Relaxed structures from a DFT study of the etch step (*NH)(*O)2SiF + HF(g) → (*NH)(*O)SiF2 + *OH (HF breaking the Si-O back bond; NH in place of one of the site's O neighbours) on α-cristobalite SiO2(101) with 4.9 single silanols per nm²

They can include metastable forms, forms that only their symmetry keeps from distorting, and reference structures, such as a clean host or a free molecule. Many lattices were held, and may come from another functional. Learned potentials proposed many of the starting structures, and made any amorphous part.

A slab (1 F, 16 H, 1 N, 62 O and 32 Si atoms), relaxed in r2SCAN+rVV10 with the first 40 atoms held:
112
Lattice="12.8567 0 0 -2.0524 12.6918 0 0 0 22.5" pbc="T T F"
H 7.08 2.814 6
H 3.353 5.987 6
H -0.375 9.16 6
H 8.755 12.333 6
H 1.73 0.184 6.474
H 10.859 3.357 6.474
H 7.132 6.53 6.474
H 3.405 9.703 6.474
O 5.86 1.102 7.332
O 2.133 4.275 7.332
O 11.262 7.448 7.332
O 7.535 10.621 7.332
Si 6.589 2.542 7.355
Si 2.862 5.715 7.355
Si -0.866 8.888 7.355
Si 8.264 12.061 7.355
Si 2.254 0.295 7.843
O 9.267 0.518 7.774
Si 11.383 3.467 7.843
O 5.539 3.691 7.774
Si 7.656 6.64 7.843
O 1.812 6.864 7.774
Si 3.929 9.813 7.843
O 10.941 10.037 7.774
O 0 2.816 7.898
O 9.129 5.989 7.898
O 5.402 9.162 7.898
O 1.675 12.335 7.898
Si 5.232 0.017 8.345
O 2.383 1.84 8.29
Si 1.505 3.19 8.345
O 11.512 5.013 8.29
Si 10.634 6.363 8.345
O 7.785 8.186 8.29
Si 6.907 9.536 8.345
O 4.058 11.358 8.29
O 7.806 2.577 8.414
O 4.078 5.75 8.414
O 0.351 8.923 8.414
O 9.481 12.096 8.414
Si 9.104 1.717 8.856
O 10.409 2.672 8.867
Si 5.378 4.891 8.854
O 6.68 5.848 8.864
Si 1.649 8.065 8.853
O 2.953 9.02 8.867
Si 10.778 11.238 8.851
O -0.773 12.191 8.866
O 5.249 0.64 9.832
O 1.557 3.865 9.808
O 10.675 7.027 9.813
O 6.904 10.169 9.832
O 5.201 4.297 10.348
O 10.558 10.672 10.347
O 8.914 1.143 10.361
O 1.445 7.495 10.352
O 0.195 2.155 11.214
O 9.179 5.396 11.2
Si 9.994 6.792 11.249
O 1.709 11.676 11.246
Si 4.567 0.391 11.268
Si 0.913 3.604 11.256
O 5.479 8.515 11.296
Si 6.255 9.935 11.29
O 3.564 1.613 11.599
O -0.146 4.775 11.597
O 8.997 8.013 11.586
O 5.232 11.145 11.629
Si 9.467 1.404 11.865
Si 5.699 4.508 11.878
Si 1.936 7.678 11.886
Si 11.067 10.863 11.872
O 10.953 0.802 12.074
O 7.179 3.907 12.111
O 3.404 7.05 12.095
O -0.334 10.194 12.057
O 9.615 2.99 12.174
O 5.795 6.075 12.243
Si 12.501 1.132 12.349
Si 8.72 4.324 12.332
O 2.054 9.242 12.289
O -1.608 12.423 12.257
O 5.721 0.395 12.401
O 2.077 3.656 12.38
O 11.152 6.772 12.38
Si 4.941 7.439 12.394
O 7.429 9.971 12.401
Si 1.195 10.607 12.355
Si 3.369 2.749 12.741
Si -0.389 5.902 12.739
O 4.67 3.702 12.837
O 0.885 6.893 12.837
Si 8.751 9.11 12.755
O 10.014 10.12 12.85
Si 5.031 12.291 12.751
N 8.415 0.621 12.95
O -0.143 1.82 13.813
O 8.947 4.992 13.805
O 1.364 11.311 13.819
H 8.72 0.683 13.916
O 5.068 8.046 13.889
H 9.862 4.973 14.126
H 0.766 1.794 14.151
O 2.986 2.03 14.155
O -0.756 5.175 14.152
H 5.953 8.23 14.227
O 8.429 8.369 14.165
F 4.779 11.604 14.163
H 3.375 1.164 14.325
H -0.38 4.301 14.307
H 8.74 7.464 14.278
H 2.008 10.913 14.412

A slab (2 F, 17 H, 1 N, 62 O and 32 Si atoms), relaxed in r2SCAN+rVV10 with the first 40 atoms held:
114
Lattice="12.8567 0 0 -2.0524 12.6918 0 0 0 22.5" pbc="T T F"
H 7.08 2.814 6
H 3.353 5.987 6
H -0.375 9.16 6
H 8.755 12.333 6
H 1.73 0.184 6.474
H 10.859 3.357 6.474
H 7.132 6.53 6.474
H 3.405 9.703 6.474
O 5.86 1.102 7.332
O 2.133 4.275 7.332
O 11.262 7.448 7.332
O 7.535 10.621 7.332
Si 6.589 2.542 7.355
Si 2.862 5.715 7.355
Si -0.866 8.888 7.355
Si 8.264 12.061 7.355
Si 2.254 0.295 7.843
O 9.267 0.518 7.774
Si 11.383 3.467 7.843
O 5.539 3.691 7.774
Si 7.656 6.64 7.843
O 1.812 6.864 7.774
Si 3.929 9.813 7.843
O 10.941 10.037 7.774
O 0 2.816 7.898
O 9.129 5.989 7.898
O 5.402 9.162 7.898
O 1.675 12.335 7.898
Si 5.232 0.017 8.345
O 2.383 1.84 8.29
Si 1.505 3.19 8.345
O 11.512 5.013 8.29
Si 10.634 6.363 8.345
O 7.785 8.186 8.29
Si 6.907 9.536 8.345
O 4.058 11.358 8.29
O 7.806 2.577 8.414
O 4.078 5.75 8.414
O 0.351 8.923 8.414
O 9.481 12.096 8.414
Si 1.648 8.063 8.848
Si 10.778 11.24 8.844
Si 9.106 1.716 8.859
O 10.409 2.672 8.866
Si 5.377 4.892 8.855
O 6.679 5.849 8.865
O 2.95 9.023 8.869
O -0.769 12.188 8.868
O 5.218 0.617 9.848
O 1.564 3.891 9.791
O 10.659 7.027 9.816
O 6.94 10.165 9.83
O 1.436 7.474 10.337
O 10.556 10.666 10.335
O 8.937 1.128 10.363
O 5.195 4.31 10.352
O 0.268 2.145 11.195
Si 0.942 3.614 11.244
Si 4.62 0.42 11.332
O 9.217 5.401 11.258
Si 10.02 6.802 11.279
O 5.474 8.535 11.283
Si 6.296 9.93 11.286
O 1.776 11.695 11.416
O -0.145 4.753 11.598
O 9.028 8.021 11.639
O 5.281 11.15 11.606
O 3.622 1.629 11.698
Si 11.095 10.861 11.844
Si 9.527 1.391 11.857
Si 5.733 4.513 11.87
Si 1.965 7.626 11.857
O 11.023 0.8 12.041
O 3.442 7.01 12.018
O -0.317 10.138 11.997
O 7.204 3.878 12.051
O 9.653 2.977 12.152
O 5.85 6.083 12.241
O -1.531 12.415 12.22
Si 12.572 1.123 12.328
O 2.12 3.705 12.342
Si 8.735 4.295 12.346
O 2.082 9.193 12.273
O 5.824 0.421 12.408
O 11.212 6.789 12.373
Si 4.97 7.426 12.357
O 7.448 9.937 12.415
Si 1.197 10.535 12.362
Si -0.361 5.882 12.743
Si 5.112 12.282 12.749
Si 3.393 2.814 12.793
O 0.939 6.848 12.835
Si 8.803 9.133 12.803
O 4.71 3.747 12.862
O 10.051 10.163 12.852
N 8.51 0.585 12.96
O -0.071 1.799 13.795
H 8.838 0.627 13.919
O 8.862 4.881 13.851
O 5.186 7.974 13.872
O 1.283 11.106 13.914
H 0.845 1.825 14.12
H 4.91 8.869 14.094
F 4.865 11.517 14.124
O 2.942 2.216 14.227
H 9.751 5.061 14.185
O -0.719 5.176 14.163
H -0.376 4.287 14.316
O 8.695 8.488 14.278
H 7.948 7.91 14.461
H 0.867 10.551 14.582
H 3.535 1.591 14.689
H 2.064 12.241 14.69
F 4.456 0.272 15.222

A slab (2 F, 17 H, 1 N, 62 O and 32 Si atoms), relaxed in r2SCAN+rVV10 with the first 40 atoms held:
114
Lattice="12.8567 0 0 -2.0524 12.6918 0 0 0 22.5" pbc="T T F"
H 7.08 2.814 6
H 3.353 5.987 6
H -0.375 9.16 6
H 8.755 12.333 6
H 1.73 0.184 6.474
H 10.859 3.357 6.474
H 7.132 6.53 6.474
H 3.405 9.703 6.474
O 5.86 1.102 7.332
O 2.133 4.275 7.332
O 11.262 7.448 7.332
O 7.535 10.621 7.332
Si 6.589 2.542 7.355
Si 2.862 5.715 7.355
Si -0.866 8.888 7.355
Si 8.264 12.061 7.355
Si 2.254 0.295 7.843
O 9.267 0.518 7.774
Si 11.383 3.467 7.843
O 5.539 3.691 7.774
Si 7.656 6.64 7.843
O 1.812 6.864 7.774
Si 3.929 9.813 7.843
O 10.941 10.037 7.774
O 0 2.816 7.898
O 9.129 5.989 7.898
O 5.402 9.162 7.898
O 1.675 12.335 7.898
Si 5.232 0.017 8.345
O 2.383 1.84 8.29
Si 1.505 3.19 8.345
O 11.512 5.013 8.29
Si 10.634 6.363 8.345
O 7.785 8.186 8.29
Si 6.907 9.536 8.345
O 4.058 11.358 8.29
O 7.806 2.577 8.414
O 4.078 5.75 8.414
O 0.351 8.923 8.414
O 9.481 12.096 8.414
Si 5.381 4.896 8.841
Si 10.775 11.238 8.85
Si 9.1 1.711 8.858
O 10.407 2.667 8.865
O 6.681 5.852 8.865
Si 1.649 8.063 8.852
O 2.948 9.025 8.867
O -0.771 12.19 8.867
O 1.585 3.837 9.823
O 10.664 7.022 9.817
O 6.873 10.211 9.809
O 5.279 0.598 9.864
O 8.867 1.112 10.338
O 5.208 4.296 10.327
O 1.457 7.471 10.344
O 10.557 10.667 10.343
O 0.236 2.11 11.213
O 1.67 11.639 11.221
Si 4.538 0.329 11.251
Si 0.954 3.554 11.277
O 9.285 5.35 11.265
Si 10.04 6.78 11.285
O 5.385 8.687 11.329
Si 6.247 10.071 11.293
O -0.099 4.72 11.635
O 9.022 7.972 11.647
O 3.652 1.606 11.658
O 5.34 11.363 11.661
O 10.972 0.696 11.849
Si 9.472 1.315 11.829
Si 5.769 4.577 11.819
Si 1.983 7.635 11.868
Si 11.079 10.824 11.865
O 7.217 3.907 12.042
O -0.331 10.116 12.015
O 5.883 6.157 12.12
O 3.463 7.03 12.053
O 9.638 2.901 12.154
Si 12.473 1.059 12.278
Si 8.769 4.252 12.342
Si 4.992 7.49 12.35
O 2.076 9.204 12.275
O 7.476 9.975 12.335
Si 1.187 10.546 12.329
O -1.573 12.382 12.271
O 2.116 3.574 12.412
O 11.246 6.776 12.365
O 5.65 0.216 12.519
Si 3.485 2.796 12.757
O 4.722 3.827 12.807
Si -0.332 5.873 12.754
O 0.966 6.838 12.843
Si 8.765 9.114 12.779
O 10.05 10.098 12.862
N 8.504 0.609 13.032
Si 5.193 12.156 13.144
H 5.271 0.549 13.361
O 12.543 1.761 13.757
O 1.396 11.304 13.751
H 8.566 1.147 13.891
O 8.891 4.813 13.856
O 5.271 7.953 13.88
F 5.293 10.741 13.974
H 5.194 8.901 14.064
O 3.425 2.024 14.191
H 9.767 5.054 14.183
O -0.686 5.166 14.177
O 8.564 8.474 14.248
H -0.438 4.238 14.265
H 0.315 1.374 14.373
H 7.725 8.026 14.409
F 6.626 0.137 14.557
H 1.439 10.783 14.556
H 3.794 2.48 14.953

A slab (2 F, 17 H, 1 N, 62 O and 32 Si atoms), relaxed in r2SCAN+rVV10 with the first 40 atoms held:
114
Lattice="12.8567 0 0 -2.0524 12.6918 0 0 0 22.5" pbc="T T F"
H 7.08 2.814 6
H 3.353 5.987 6
H -0.375 9.16 6
H 8.755 12.333 6
H 1.73 0.184 6.474
H 10.859 3.357 6.474
H 7.132 6.53 6.474
H 3.405 9.703 6.474
O 5.86 1.102 7.332
O 2.133 4.275 7.332
O 11.262 7.448 7.332
O 7.535 10.621 7.332
Si 6.589 2.542 7.355
Si 2.862 5.715 7.355
Si -0.866 8.888 7.355
Si 8.264 12.061 7.355
Si 2.254 0.295 7.843
O 9.267 0.518 7.774
Si 11.383 3.467 7.843
O 5.539 3.691 7.774
Si 7.656 6.64 7.843
O 1.812 6.864 7.774
Si 3.929 9.813 7.843
O 10.941 10.037 7.774
O 0 2.816 7.898
O 9.129 5.989 7.898
O 5.402 9.162 7.898
O 1.675 12.335 7.898
Si 5.232 0.017 8.345
O 2.383 1.84 8.29
Si 1.505 3.19 8.345
O 11.512 5.013 8.29
Si 10.634 6.363 8.345
O 7.785 8.186 8.29
Si 6.907 9.536 8.345
O 4.058 11.358 8.29
O 7.806 2.577 8.414
O 4.078 5.75 8.414
O 0.351 8.923 8.414
O 9.481 12.096 8.414
Si 5.382 4.896 8.84
Si 9.099 1.711 8.855
O 10.407 2.666 8.865
O 6.681 5.853 8.864
Si 1.65 8.063 8.852
O 2.948 9.025 8.866
Si 10.775 11.238 8.85
O -0.772 12.191 8.866
O 1.583 3.825 9.829
O 10.665 7.024 9.816
O 6.874 10.215 9.808
O 5.286 0.597 9.864
O 8.851 1.106 10.33
O 5.218 4.294 10.326
O 1.46 7.472 10.345
O 10.559 10.67 10.345
Si 4.54 0.338 11.25
O 1.661 11.656 11.22
O 0.222 2.132 11.257
Si 0.962 3.565 11.292
O 9.298 5.348 11.266
Si 10.044 6.782 11.285
O 5.379 8.697 11.324
Si 6.244 10.078 11.29
O 3.666 1.625 11.646
O -0.078 4.745 11.639
O 9.018 7.97 11.644
O 5.342 11.373 11.659
O 10.961 0.666 11.812
Si 9.467 1.304 11.814
Si 5.779 4.586 11.817
Si 1.987 7.649 11.867
Si 11.074 10.828 11.87
O -0.333 10.128 12.023
O 9.643 2.89 12.135
O 7.226 3.917 12.05
O 5.891 6.168 12.105
O 3.465 7.04 12.057
Si 12.446 1.058 12.284
Si 8.784 4.245 12.339
Si 4.996 7.498 12.345
O 2.081 9.22 12.262
O 7.473 9.977 12.334
Si 1.186 10.558 12.329
O -1.596 12.384 12.29
O 2.128 3.583 12.422
O 11.248 6.789 12.366
O 5.645 0.219 12.526
Si 3.5 2.803 12.757
O 4.728 3.848 12.807
Si -0.325 5.894 12.758
Si 8.758 9.111 12.776
O 0.969 6.865 12.851
O 10.044 10.093 12.863
N 8.504 0.609 13.029
Si 5.187 12.161 13.145
H 5.257 0.558 13.362
O 12.495 1.783 13.751
O 1.403 11.313 13.751
H 8.553 1.166 13.876
O 8.928 4.791 13.858
O 5.287 7.954 13.875
F 5.273 10.74 13.967
H 5.199 8.901 14.064
O 3.48 2.008 14.177
H 9.811 5.026 14.172
O -0.683 5.185 14.18
O 8.554 8.469 14.244
H -0.39 4.272 14.285
H 7.715 8.021 14.403
H 12.565 1.209 14.518
F 6.636 0.144 14.561
H 1.45 10.794 14.557
H 3.776 2.483 14.957

A slab (2 F, 17 H, 1 N, 62 O and 32 Si atoms), relaxed in r2SCAN+rVV10 with the first 40 atoms held:
114
Lattice="12.8567 0 0 -2.0524 12.6918 0 0 0 22.5" pbc="T T F"
H 7.08 2.814 6
H 3.353 5.987 6
H -0.375 9.16 6
H 8.755 12.333 6
H 1.73 0.184 6.474
H 10.859 3.357 6.474
H 7.132 6.53 6.474
H 3.405 9.703 6.474
O 5.86 1.102 7.332
O 2.133 4.275 7.332
O 11.262 7.448 7.332
O 7.535 10.621 7.332
Si 6.589 2.542 7.355
Si 2.862 5.715 7.355
Si -0.866 8.888 7.355
Si 8.264 12.061 7.355
Si 2.254 0.295 7.843
O 9.267 0.518 7.774
Si 11.383 3.467 7.843
O 5.539 3.691 7.774
Si 7.656 6.64 7.843
O 1.812 6.864 7.774
Si 3.929 9.813 7.843
O 10.941 10.037 7.774
O 0 2.816 7.898
O 9.129 5.989 7.898
O 5.402 9.162 7.898
O 1.675 12.335 7.898
Si 5.232 0.017 8.345
O 2.383 1.84 8.29
Si 1.505 3.19 8.345
O 11.512 5.013 8.29
Si 10.634 6.363 8.345
O 7.785 8.186 8.29
Si 6.907 9.536 8.345
O 4.058 11.358 8.29
O 7.806 2.577 8.414
O 4.078 5.75 8.414
O 0.351 8.923 8.414
O 9.481 12.096 8.414
Si 5.38 4.892 8.848
Si 1.649 8.066 8.849
Si 10.779 11.239 8.844
Si 9.098 1.708 8.867
O 10.406 2.665 8.868
O 6.68 5.853 8.866
O 2.954 9.022 8.869
O -0.771 12.191 8.869
O 5.228 0.669 9.817
O 1.596 3.865 9.806
O 10.701 7.001 9.825
O 6.864 10.211 9.817
O 5.214 4.299 10.341
O 1.454 7.49 10.347
O 10.571 10.652 10.333
O 8.892 1.111 10.367
O 0.341 2.076 11.195
Si 4.671 0.489 11.312
Si 0.994 3.55 11.26
O 9.392 5.26 11.257
Si 10.138 6.691 11.301
O 5.689 8.45 11.337
Si 6.462 9.868 11.336
O 2.063 11.672 11.479
O 3.489 1.565 11.633
O -0.101 4.673 11.629
O 9.103 7.84 11.728
O 11.061 0.693 11.8
Si 9.557 1.298 11.836
Si 5.797 4.453 11.844
Si 2.048 7.615 11.846
O -0.116 10.188 11.779
Si -1.612 10.791 11.796
O 3.54 7.003 11.919
O 7.275 3.827 11.986
O 5.503 10.999 12.025
O 9.7 2.863 12.222
O 7.784 9.937 12.246
O 5.919 0.865 12.268
Si 12.566 1.025 12.251
Si 8.805 4.204 12.338
O 5.914 6.002 12.282
O 2.182 9.156 12.334
O -1.499 12.341 12.251
O 2.15 3.655 12.39
O 11.339 6.729 12.383
Si 5.056 7.359 12.358
Si 1.345 10.544 12.377
Si 3.44 2.745 12.746
O 4.766 3.666 12.814
Si -0.239 5.822 12.764
O 1.071 6.775 12.829
Si 9.008 9.047 12.804
O 10.352 9.945 12.84
N 8.705 0.548 13.12
H 5.767 0.792 13.216
Si 5.814 11.809 13.388
O -0.24 1.705 13.742
O 8.863 4.806 13.843
O 5.196 7.886 13.892
O 1.288 11.137 13.886
H 8.945 1.027 13.985
O 3.229 2.04 14.201
O -0.549 5.129 14.204
H 9.722 5.074 14.19
H 4.733 8.688 14.151
F 4.465 12.026 14.216
H 0.552 1.495 14.251
H -0.365 4.184 14.262
O 8.771 8.524 14.312
F 6.572 10.893 14.444
H 7.908 8.152 14.518
H 0.933 10.58 14.583
H 3.606 2.489 14.961

A slab (2 F, 17 H, 1 N, 62 O and 32 Si atoms), relaxed in r2SCAN+rVV10 with the first 40 atoms held:
114
Lattice="12.8567 0 0 -2.0524 12.6918 0 0 0 22.5" pbc="T T F"
H 7.08 2.814 6
H 3.353 5.987 6
H -0.375 9.16 6
H 8.755 12.333 6
H 1.73 0.184 6.474
H 10.859 3.357 6.474
H 7.132 6.53 6.474
H 3.405 9.703 6.474
O 5.86 1.102 7.332
O 2.133 4.275 7.332
O 11.262 7.448 7.332
O 7.535 10.621 7.332
Si 6.589 2.542 7.355
Si 2.862 5.715 7.355
Si -0.866 8.888 7.355
Si 8.264 12.061 7.355
Si 2.254 0.295 7.843
O 9.267 0.518 7.774
Si 11.383 3.467 7.843
O 5.539 3.691 7.774
Si 7.656 6.64 7.843
O 1.812 6.864 7.774
Si 3.929 9.813 7.843
O 10.941 10.037 7.774
O 0 2.816 7.898
O 9.129 5.989 7.898
O 5.402 9.162 7.898
O 1.675 12.335 7.898
Si 5.232 0.017 8.345
O 2.383 1.84 8.29
Si 1.505 3.19 8.345
O 11.512 5.013 8.29
Si 10.634 6.363 8.345
O 7.785 8.186 8.29
Si 6.907 9.536 8.345
O 4.058 11.358 8.29
O 7.806 2.577 8.414
O 4.078 5.75 8.414
O 0.351 8.923 8.414
O 9.481 12.096 8.414
Si 1.648 8.063 8.849
Si 9.104 1.717 8.856
O 10.408 2.672 8.866
Si 5.378 4.893 8.855
O 6.68 5.851 8.865
O 2.954 9.018 8.868
Si 10.779 11.238 8.854
O -0.773 12.192 8.865
O 5.245 0.633 9.835
O 1.558 3.867 9.807
O 10.674 7.031 9.811
O 6.906 10.171 9.83
O 1.437 7.459 10.333
O 8.912 1.143 10.36
O 5.202 4.326 10.36
O 10.567 10.673 10.352
O 0.199 2.159 11.214
O 9.165 5.409 11.198
Si 9.988 6.802 11.246
Si 4.566 0.406 11.279
Si 0.912 3.61 11.256
O 5.463 8.536 11.295
Si 6.25 9.956 11.284
O 1.682 11.711 11.28
O 3.584 1.65 11.594
O -0.15 4.78 11.592
O 8.993 8.026 11.579
O 5.229 11.164 11.616
Si 9.467 1.414 11.862
Si 5.695 4.531 11.892
Si 1.914 7.677 11.863
Si 11.073 10.866 11.88
O 10.954 0.815 12.07
O 7.174 3.934 12.13
O 3.386 7.047 12.091
O -0.332 10.197 12.079
O 9.61 3.002 12.16
O 2.058 9.245 12.205
Si 12.502 1.138 12.349
Si 8.721 4.338 12.335
O 5.789 6.103 12.276
O -1.612 12.428 12.261
O 5.727 0.412 12.406
O 2.072 3.668 12.383
O 11.142 6.776 12.378
Si 4.915 7.452 12.367
O 7.417 9.977 12.401
Si 1.204 10.607 12.376
Si 3.369 2.769 12.747
Si -0.398 5.905 12.735
Si 8.744 9.12 12.75
O 0.871 6.903 12.829
O 10.006 10.126 12.849
Si 5.035 12.304 12.752
N 8.419 0.633 12.948
O 4.661 3.738 12.851
O -0.145 1.831 13.812
O 8.963 4.999 13.806
H 8.735 0.679 13.911
O 5.019 8.102 13.875
O 1.447 11.231 13.851
H 9.879 4.978 14.123
O -0.766 5.176 14.145
H 0.758 1.788 14.163
O 2.99 2.047 14.158
H 5.908 8.276 14.216
O 8.393 8.376 14.153
F 4.817 11.593 14.153
H -0.386 4.303 14.303
H 8.755 7.494 14.301
H 3.428 1.214 14.369
H 2.001 10.681 14.432
H 3.803 8.923 14.648
F 3.07 9.329 15.101

A slab (2 F, 17 H, 1 N, 62 O and 32 Si atoms), relaxed in r2SCAN+rVV10 with the first 40 atoms held:
114
Lattice="12.8567 0 0 -2.0524 12.6918 0 0 0 22.5" pbc="T T F"
H 7.08 2.814 6
H 3.353 5.987 6
H -0.375 9.16 6
H 8.755 12.333 6
H 1.73 0.184 6.474
H 10.859 3.357 6.474
H 7.132 6.53 6.474
H 3.405 9.703 6.474
O 5.86 1.102 7.332
O 2.133 4.275 7.332
O 11.262 7.448 7.332
O 7.535 10.621 7.332
Si 6.589 2.542 7.355
Si 2.862 5.715 7.355
Si -0.866 8.888 7.355
Si 8.264 12.061 7.355
Si 2.254 0.295 7.843
O 9.267 0.518 7.774
Si 11.383 3.467 7.843
O 5.539 3.691 7.774
Si 7.656 6.64 7.843
O 1.812 6.864 7.774
Si 3.929 9.813 7.843
O 10.941 10.037 7.774
O 0 2.816 7.898
O 9.129 5.989 7.898
O 5.402 9.162 7.898
O 1.675 12.335 7.898
Si 5.232 0.017 8.345
O 2.383 1.84 8.29
Si 1.505 3.19 8.345
O 11.512 5.013 8.29
Si 10.634 6.363 8.345
O 7.785 8.186 8.29
Si 6.907 9.536 8.345
O 4.058 11.358 8.29
O 7.806 2.577 8.414
O 4.078 5.75 8.414
O 0.351 8.923 8.414
O 9.481 12.096 8.414
Si 5.377 4.892 8.849
Si 9.106 1.717 8.857
O 10.408 2.675 8.866
O 6.68 5.847 8.867
Si 1.648 8.064 8.853
O 2.953 9.019 8.866
Si 10.778 11.238 8.854
O -0.774 12.192 8.865
O 5.246 0.639 9.832
O 1.553 3.862 9.81
O 10.68 7.038 9.807
O 6.905 10.165 9.833
O 5.192 4.298 10.345
O 1.443 7.485 10.348
O 8.922 1.146 10.36
O 10.561 10.673 10.352
O 0.207 2.163 11.25
O 9.196 5.401 11.188
Si 10.003 6.804 11.245
O 1.679 11.678 11.225
Si 4.546 0.384 11.259
Si 0.925 3.61 11.267
O 5.462 8.553 11.324
Si 6.264 9.961 11.3
O 3.553 1.622 11.58
O -0.128 4.781 11.617
O 8.996 8.014 11.585
O 5.282 11.204 11.631
Si 9.453 1.417 11.872
Si 5.716 4.527 11.857
Si 1.935 7.684 11.88
Si 11.063 10.862 11.881
O 10.938 0.801 12.053
O 7.195 3.934 12.104
O 3.401 7.053 12.093
O -0.338 10.194 12.072
O 9.623 3.002 12.189
O 5.783 6.088 12.233
Si 8.74 4.344 12.332
O 2.063 9.252 12.257
O -1.622 12.423 12.267
O 5.672 0.375 12.412
Si 12.481 1.128 12.361
O 2.118 3.684 12.369
O 11.161 6.784 12.373
Si 4.932 7.457 12.403
O 7.439 9.976 12.406
Si 1.193 10.608 12.351
Si 3.38 2.746 12.731
Si -0.384 5.916 12.748
O 4.739 3.655 12.845
O 0.888 6.91 12.844
Si 8.753 9.106 12.762
Si 5.015 12.325 12.766
O 10.018 10.111 12.857
N 8.354 0.709 12.957
O -0.187 1.81 13.832
O 8.955 5.027 13.797
O 1.373 11.293 13.819
H 8.329 1.166 13.865
O 5.055 8.03 13.909
H 5.862 2.807 14.054
H 9.859 4.991 14.145
H 0.699 1.732 14.214
O 3.024 2.062 14.161
O -0.762 5.201 14.162
H 5.934 8.238 14.249
O 8.424 8.356 14.164
F 4.744 11.604 14.155
H -0.382 4.333 14.337
H 8.734 7.449 14.276
H 2.128 11 14.34
H 3.499 1.261 14.41
F 6.324 2.27 14.669

A slab (2 F, 17 H, 1 N, 62 O and 32 Si atoms), relaxed in r2SCAN+rVV10 with the first 40 atoms held:
114
Lattice="12.8567 0 0 -2.0524 12.6918 0 0 0 22.5" pbc="T T F"
H 7.08 2.814 6
H 3.353 5.987 6
H -0.375 9.16 6
H 8.755 12.333 6
H 1.73 0.184 6.474
H 10.859 3.357 6.474
H 7.132 6.53 6.474
H 3.405 9.703 6.474
O 5.86 1.102 7.332
O 2.133 4.275 7.332
O 11.262 7.448 7.332
O 7.535 10.621 7.332
Si 6.589 2.542 7.355
Si 2.862 5.715 7.355
Si -0.866 8.888 7.355
Si 8.264 12.061 7.355
Si 2.254 0.295 7.843
O 9.267 0.518 7.774
Si 11.383 3.467 7.843
O 5.539 3.691 7.774
Si 7.656 6.64 7.843
O 1.812 6.864 7.774
Si 3.929 9.813 7.843
O 10.941 10.037 7.774
O 0 2.816 7.898
O 9.129 5.989 7.898
O 5.402 9.162 7.898
O 1.675 12.335 7.898
Si 5.232 0.017 8.345
O 2.383 1.84 8.29
Si 1.505 3.19 8.345
O 11.512 5.013 8.29
Si 10.634 6.363 8.345
O 7.785 8.186 8.29
Si 6.907 9.536 8.345
O 4.058 11.358 8.29
O 7.806 2.577 8.414
O 4.078 5.75 8.414
O 0.351 8.923 8.414
O 9.481 12.096 8.414
Si 1.649 8.062 8.848
Si 10.778 11.239 8.849
Si 9.106 1.718 8.859
O 10.409 2.673 8.866
Si 5.378 4.891 8.854
O 6.679 5.849 8.863
O 2.949 9.023 8.869
O -0.77 12.188 8.868
O 5.207 0.621 9.846
O 1.553 3.888 9.793
O 10.685 7.038 9.807
O 6.918 10.172 9.829
O 5.21 4.3 10.349
O 1.443 7.461 10.333
O 10.555 10.669 10.344
O 8.936 1.151 10.37
O 0.266 2.149 11.22
Si 0.931 3.623 11.248
O 9.202 5.4 11.191
Si 10.009 6.8 11.245
Si 4.596 0.447 11.327
O 5.465 8.553 11.298
Si 6.267 9.958 11.289
O 1.723 11.739 11.422
O -0.162 4.764 11.591
O 9.007 8.016 11.583
O 5.265 11.185 11.614
O 3.611 1.675 11.678
Si 9.511 1.416 11.869
Si 5.729 4.539 11.869
Si 1.952 7.64 11.857
Si 11.072 10.854 11.864
O -0.333 10.155 12.031
O 11.005 0.828 12.064
O 7.203 3.919 12.097
O 3.425 7.025 12.059
O 9.645 3.004 12.175
O 5.848 6.114 12.197
O 2.062 9.213 12.234
O 2.108 3.74 12.344
Si 8.742 4.333 12.327
O -1.575 12.408 12.252
O 5.796 0.45 12.405
Si 12.556 1.132 12.352
O 11.17 6.785 12.374
Si 4.952 7.449 12.376
O 7.441 9.972 12.401
Si 1.189 10.556 12.367
Si -0.384 5.896 12.732
Si 3.384 2.848 12.787
O 0.905 6.874 12.827
Si 8.76 9.108 12.756
Si 5.084 12.313 12.761
O 4.7 3.783 12.862
O 10.025 10.119 12.853
N 8.482 0.622 12.963
O -0.077 1.81 13.817
O 8.962 5.013 13.795
H 8.801 0.665 13.925
O 5.041 8.027 13.882
O 1.334 11.092 13.925
H 0.843 1.838 14.133
H 9.872 4.983 14.129
O 2.931 2.24 14.215
O -0.755 5.188 14.152
H 5.909 8.25 14.238
O 8.453 8.364 14.167
F 4.841 11.592 14.15
H -0.349 4.333 14.34
H 8.713 7.438 14.25
H 1.205 10.416 14.6
H 3.52 1.613 14.681
H 2.062 12.274 14.685
F 4.427 0.311 15.226
